Relaxed structures from a DFT study of the aqueous equilibrium [WO2F2(OH)(H2O)]⁻ ⇌ [WO2F2(OH)2]²⁻ + H⁺

They can include metastable forms and fragments. Learned potentials proposed many of the starting structures.

A dissolved species (2 F, 2 H, 4 O and 1 W atoms, charge -2, singlet), relaxed in B3LYP-D4 in a continuum of water:
9
pbc="F F F"
W -0.226 0.152 -0.3
F 1.609 -0.769 0.008
F -0.277 -0.129 1.758
O -0.017 -0.002 -2.041
O 0.924 1.734 0.076
O -1.011 -1.674 -0.194
O -1.679 1.143 -0.202
H 1.854 1.483 0.172
H -1.176 -1.938 0.723

A dissolved species (2 F, 3 O and 1 W atoms, charge -2, singlet), relaxed in B3LYP-D4 in a continuum of water:
6
pbc="F F F"
W 0 -0.001 0
F -0.521 -1.819 0.614
F 0.521 1.818 -0.615
O -0.81 0.713 1.422
O -0.911 -0.251 -1.515
O 1.722 -0.461 0.094

A dissolved species (2 F, 2 H, 4 O and 1 W atoms, charge -2, singlet), relaxed in B3LYP-D4 in a continuum of water:
9
pbc="F F F"
W -0.265 0.129 -0.099
F 1.459 -1.001 0.164
F -0.159 0.086 1.957
O 0.054 0.205 -1.829
O 0.881 1.725 0.273
O -1.04 -1.706 0.018
O -1.867 0.854 -0.008
H 1.285 2.092 -0.525
H -0.348 -2.383 0.05

A dissolved species (2 F, 2 H, 4 O and 1 W atoms, charge -2, singlet), relaxed in B3LYP-D4 in a continuum of water:
9
pbc="F F F"
W -0.768 -0.421 -0.18
F -0.731 0.752 1.505
F -0.577 1.488 -0.91
O 1.604 0.15 0.13
O -2.531 -0.516 -0.307
O -0.342 -1.808 0.859
O -0.201 -1.008 -1.768
H 1.798 0.952 -0.383
H 1.75 0.41 1.054

A dissolved species (2 F, 2 H, 4 O and 1 W atoms, charge -2, singlet), relaxed in B3LYP-D4 in a continuum of water:
9
pbc="F F F"
W 0.149 -0.254 -0.288
F -1.887 -0.195 -0.59
F 0.124 0.182 -2.232
O -0.235 -0.456 1.646
O 1.872 0.087 -0.172
O -0.305 1.743 0.049
O 0.129 -2.001 -0.572
H -0.336 -1.376 1.93
H 0.487 2.269 0.228

A dissolved species with 12 outer waters (2 F, 26 H, 16 O and 1 W atoms, charge -2, singlet), relaxed in B3LYP-D4 in a continuum of water:
45
pbc="F F F"
W -0.33 -0.184 -0.591
F 1.807 -0.282 -0.639
F 0.071 -1.372 1.162
O -0.32 0.749 -2.077
O 0.069 1.273 0.665
O -0.138 -1.941 -1.443
O -2.038 -0.256 -0.241
H 0.858 1.265 1.27
H 0.309 -2.661 -0.944
O 2.345 -1.319 2.652
H 2.968 -1.66 1.98
H 1.484 -1.361 2.182
O 3.406 -2.231 0.175
H 4.209 -2.3 -0.362
H 2.876 -1.494 -0.216
O -2.412 -2.943 -2.531
H -2.759 -3.571 -1.88
H -1.581 -2.586 -2.122
O 1.084 -3.785 0.29
H 0.658 -3.139 0.887
H 1.997 -3.431 0.21
O -4.211 -0.91 -2.894
H -3.569 -1.654 -2.769
H -4.722 -1.15 -3.682
O -2.723 1.43 -3.321
H -3.256 0.615 -3.182
H -1.863 1.227 -2.892
O 2.257 1.428 2.266
H 2.861 1.599 1.509
H 2.395 0.475 2.481
O -2.348 4.082 -0.285
H -1.398 4.034 -0.527
H -2.396 3.497 0.503
O 3.539 1.7 -0.2
H 2.922 0.974 -0.456
H 4.425 1.318 -0.282
O 0.434 3.655 -0.687
H 0.351 2.792 -0.213
H 0.904 4.23 -0.065
O -2.144 2.3 1.899
H -1.327 1.894 1.515
H -1.838 2.77 2.689
O -1.325 -0.891 3.434
H -0.831 -1.052 2.6
H -0.7 -1.133 4.133

A dissolved species with 12 outer waters (2 F, 26 H, 16 O and 1 W atoms, charge -2, singlet), relaxed in B3LYP-D4 in a continuum of water:
45
pbc="F F F"
W 1.274 -0.346 0.3
F 2.681 -1.825 -0.04
F 1.705 -0.936 2.25
O 1.1 -0.155 -1.447
O 2.847 0.774 0.524
O 0.04 -1.878 0.391
O 0.138 0.871 0.93
H 3.625 0.616 -0.066
H -0.543 -1.954 1.185
O -0.659 1.636 -2.583
H -0.654 2.321 -1.877
H 0.003 0.981 -2.261
O 3.163 -0.428 -3.211
H 2.359 -0.338 -2.644
H 3.037 0.211 -3.928
O -1.602 -2.357 -1.771
H -0.991 -2.21 -1.01
H -2.078 -1.502 -1.853
O 2.623 -4.236 1.11
H 2.653 -3.344 0.692
H 3.509 -4.601 0.971
O -0.437 1.968 3.399
H -1.366 2.241 3.347
H -0.225 1.63 2.498
O -1.814 -1.871 2.454
H -2.241 -1.102 2.021
H -1.263 -1.472 3.17
O -2.864 0.185 -1.821
H -2.843 0.289 -0.841
H -2.1 0.729 -2.14
O 4.917 0.368 -1.25
H 4.359 0.116 -2.028
H 5.324 1.212 -1.495
O -0.042 -0.693 4.242
H -0.265 0.257 4.122
H 0.666 -0.833 3.569
O -2.573 0.396 0.937
H -1.615 0.634 0.938
H -3.02 1.139 1.368
O -5.195 1.231 -2.829
H -5.096 2.194 -2.799
H -4.347 0.881 -2.459
O -0.517 3.257 -0.299
H -1.393 3.502 0.035
H -0.28 2.44 0.199
